Relaxed surfaces of Pt5Cu2Si (Pbam)

Miller indices refer to the conventional cell with roughly a = 5.4 Å, b = 10.3 Å, c = 4.0 Å. A slab's termination, or an adsorbate's site, needn't be the most stable one. Unless it was free, the lattice is the bulk crystal's, which may come from another functional.

A (201) slab (20 Cu, 50 Pt and 10 Si atoms), relaxed in r2SCAN:
80
Lattice="9.6784 0 0 0 10.3499 0 0 0 23.8947" pbc="T T F"
Cu 0.303 6.67 7.087
Cu 5.143 8.855 7.087
Pt 2.713 7.564 7.196
Pt 7.553 7.96 7.196
Pt 5.23 6.246 7.357
Pt 0.391 9.279 7.357
Si 7.905 0.021 7.626
Si 3.066 5.154 7.626
Pt 7.885 5.213 7.623
Pt 3.046 10.312 7.623
Pt 5.611 1.007 7.71
Pt 8.045 2.402 7.704
Pt 3.206 2.773 7.704
Pt 0.772 4.168 7.71
Cu 0.837 1.495 7.772
Cu 5.676 3.68 7.772
Cu 6.674 6.651 9.433
Pt 9.108 7.567 9.394
Pt 4.269 7.958 9.394
Cu 1.834 8.874 9.433
Pt 1.847 6.223 9.478
Pt 6.686 9.302 9.478
Si 4.446 0.019 9.648
Si 9.285 5.156 9.648
Pt 9.306 0.015 9.798
Pt 4.467 5.16 9.798
Pt 2.181 1.082 10.04
Cu 7.113 1.482 10.005
Pt 4.662 2.384 10.003
Pt 9.501 2.791 10.003
Cu 2.274 3.693 10.005
Pt 7.02 4.093 10.04
Pt 8.216 6.215 11.641
Cu 3.298 6.672 11.622
Pt 5.752 7.598 11.636
Pt 0.913 7.927 11.636
Cu 8.137 8.853 11.622
Pt 3.377 9.31 11.641
Si 1.101 0 11.947
Pt 5.94 0 11.947
Pt 1.101 5.175 11.947
Si 5.94 5.175 11.947
Pt 8.503 1.04 12.254
Cu 3.743 1.497 12.272
Pt 1.289 2.423 12.259
Pt 6.128 2.752 12.259
Cu 8.582 3.678 12.272
Pt 3.664 4.135 12.254
Pt 4.86 6.257 13.855
Cu 9.606 6.657 13.89
Pt 2.379 7.559 13.891
Pt 7.218 7.966 13.891
Cu 4.767 8.868 13.89
Pt 0.021 9.268 13.855
Pt 7.413 5.19 14.097
Pt 2.573 10.335 14.097
Si 2.595 5.194 14.247
Si 7.434 10.331 14.247
Pt 5.194 1.048 14.417
Pt 0.355 4.127 14.417
Cu 0.367 1.476 14.462
Pt 7.611 2.392 14.501
Pt 2.772 2.783 14.501
Cu 5.206 3.699 14.462
Cu 6.203 6.67 16.123
Cu 1.364 8.855 16.123
Pt 1.429 6.182 16.185
Pt 8.674 7.577 16.191
Pt 3.835 7.948 16.191
Pt 6.269 9.343 16.185
Pt 8.834 0.038 16.272
Pt 3.995 5.137 16.272
Si 8.814 5.196 16.269
Si 3.975 10.329 16.269
Pt 1.811 1.071 16.537
Pt 6.65 4.104 16.537
Pt 4.327 2.389 16.698
Pt 9.166 2.785 16.698
Cu 6.737 1.495 16.808
Cu 1.898 3.68 16.808

A (041) slab (20 Cu, 50 Pt and 10 Si atoms), relaxed in r2SCAN:
80
Lattice="5.3614 0 0 0 19.1528 0 0 0 23.3417" pbc="T T F"
Pt 0.914 1.601 7.229
Cu 0.875 6.48 7.167
Pt 1.767 11.178 7.229
Cu 1.806 16.056 7.167
Pt 4.961 4.112 7.282
Pt 5.288 8.988 7.312
Pt 3.081 13.688 7.282
Pt 2.754 18.565 7.312
Cu 3.57 1.92 7.375
Pt 2.26 4.242 7.425
Si 2.916 9.039 7.394
Cu 4.472 11.497 7.375
Pt 0.421 13.819 7.425
Si 5.126 18.615 7.394
Pt 3.621 6.651 7.521
Pt 4.421 16.228 7.521
Pt 1.714 7.925 9.223
Pt 0.966 17.501 9.223
Pt 4.854 0.746 9.408
Cu 0.908 3.133 9.366
Si 2.535 5.579 9.423
Pt 3.188 10.323 9.408
Cu 1.773 12.71 9.366
Si 0.146 15.155 9.423
Pt 0.076 5.623 9.553
Cu 4.494 8.072 9.607
Pt 2.605 15.199 9.553
Cu 3.548 17.648 9.607
Pt 2.197 0.929 9.651
Pt 3.674 3.366 9.726
Pt 0.484 10.505 9.651
Pt 4.368 12.943 9.726
Pt 3.135 6.861 11.434
Pt 4.907 16.438 11.434
Pt 1.737 4.458 11.515
Cu 1.817 9.27 11.502
Pt 0.944 14.034 11.515
Cu 0.863 18.847 11.502
Pt 0 2.203 11.671
Si 2.681 2.203 11.671
Si 0 11.779 11.671
Pt 2.681 11.779 11.671
Cu 4.498 4.712 11.84
Pt 4.418 9.525 11.826
Cu 3.544 14.289 11.84
Pt 3.625 19.101 11.826
Pt 0.454 7.121 11.908
Pt 2.226 16.698 11.908
Pt 1.688 1.04 13.616
Pt 0.993 10.616 13.616
Pt 3.164 3.477 13.691
Cu 1.813 5.911 13.735
Pt 4.878 13.053 13.691
Cu 0.868 15.487 13.735
Pt 2.756 8.36 13.788
Pt 5.286 17.936 13.788
Pt 0.507 3.66 13.934
Si 5.216 8.404 13.919
Pt 2.174 13.236 13.934
Si 2.826 17.98 13.919
Cu 4.454 1.273 13.976
Cu 3.588 10.849 13.976
Pt 4.395 6.057 14.119
Pt 3.647 15.634 14.119
Pt 0.94 7.331 15.821
Pt 1.741 16.907 15.821
Pt 3.101 0.164 15.917
Si 0.235 4.944 15.947
Pt 4.941 9.74 15.917
Si 2.446 14.52 15.947
Cu 1.791 2.486 15.967
Pt 2.607 4.994 16.03
Cu 0.89 12.062 15.967
Pt 0.074 14.57 16.03
Pt 0.4 0.294 16.06
Pt 4.447 2.805 16.113
Pt 2.281 9.87 16.06
Pt 3.595 12.381 16.113
Cu 3.555 7.502 16.175
Cu 4.487 17.079 16.175

A (031) slab (16 Cu, 40 Pt and 8 Si atoms), relaxed in r2SCAN with the first 24 atoms held:
64
Lattice="5.3614 0 0 0 15.9125 0 0 0 24.511" pbc="T T F"
Pt 0.989 5.578 10.527
Pt 2.248 8.238 10.537
Cu 3.572 5.854 10.85
Si 0 3.366 11.041
Pt 2.681 3.366 11.041
Cu 1.789 0.877 11.232
Pt 3.114 14.406 11.545
Pt 4.372 1.154 11.555
Pt 1.691 12.004 11.837
Pt 0.433 14.665 11.847
Cu 4.47 12.281 12.16
Pt 0 9.792 12.351
Si 2.681 9.792 12.351
Cu 0.891 7.304 12.542
Pt 4.929 4.92 12.855
Pt 3.67 7.58 12.865
Pt 0.989 2.518 13.147
Pt 2.248 5.178 13.157
Cu 3.572 2.794 13.47
Si 0 0.306 13.661
Pt 2.681 0.306 13.661
Cu 1.789 13.73 13.852
Pt 3.114 11.346 14.165
Pt 4.372 14.006 14.175
Cu 0.928 13.344 7.324
Pt 0.135 15.794 7.269
Si 2.563 15.836 7.331
Pt 3.615 13.7 7.583
Pt 5.014 11.059 7.725
Pt 2.321 11.236 7.885
Pt 0.979 8.604 8.028
Cu 3.635 8.909 8.115
Pt 2.792 6.465 8.439
Si 5.219 6.508 8.491
Cu 1.862 4.025 8.572
Pt 3.184 1.675 8.762
Pt 4.465 4.233 8.896
Pt 0.524 1.894 9.187
Pt 1.648 14.982 9.359
Cu 4.38 15.408 9.529
Si 2.721 12.787 9.692
Pt 5.269 12.862 9.772
Cu 0.928 10.392 9.929
Pt 4.91 8.01 10.313
Pt 3.694 10.591 10.27
Pt 1.697 8.909 14.441
Pt 0.457 11.564 14.375
Cu 4.461 9.21 14.761
Pt 5.293 6.665 14.916
Si 2.888 6.737 14.967
Cu 0.87 4.19 15.366
Pt 4.917 1.858 15.493
Pt 3.583 4.396 15.575
Pt 2.254 2.022 15.711
Pt 0.91 15.403 15.792
Cu 3.548 15.631 16.112
Si 0.21 13.108 16.188
Pt 2.608 13.186 16.262
Cu 1.73 10.763 16.582
Pt 4.405 11.045 16.673
Pt 1.756 6.18 16.868
Pt 0.387 8.592 16.943
Pt 3.087 8.561 16.863
Cu 4.395 6.324 17.244

A (100) slab (8 Cu, 20 Pt and 4 Si atoms), relaxed in r2SCAN:
32
Lattice="4.0289 0 0 0 10.3499 0 0 0 24.2408" pbc="T T F"
Pt 2.014 6.246 7.315
Cu 2.014 8.95 7.411
Pt 0 2.899 7.645
Si 0 5.234 8.13
Pt 0 0.074 8.389
Cu 2.014 1.527 8.482
Pt 0 7.696 8.465
Pt 2.014 4.062 9.077
Cu 2.014 6.642 9.871
Pt 2.014 9.259 9.92
Pt 0 2.276 10.266
Pt 0 5.113 10.721
Si 0 10.293 10.869
Pt 0 7.883 11.267
Cu 2.014 3.641 11.626
Pt 2.014 1.008 11.812
Pt 2.014 6.183 12.428
Cu 2.014 8.816 12.615
Pt 0 2.708 12.974
Si 0 5.118 13.372
Pt 0 10.288 13.52
Pt 0 7.451 13.975
Pt 2.014 4.084 14.32
Cu 2.014 1.467 14.37
Pt 2.014 9.237 15.164
Pt 0 2.521 15.776
Cu 2.014 6.702 15.759
Pt 0 5.249 15.852
Si 0 0.059 16.111
Pt 0 8.074 16.596
Cu 2.014 3.775 16.829
Pt 2.014 1.071 16.926
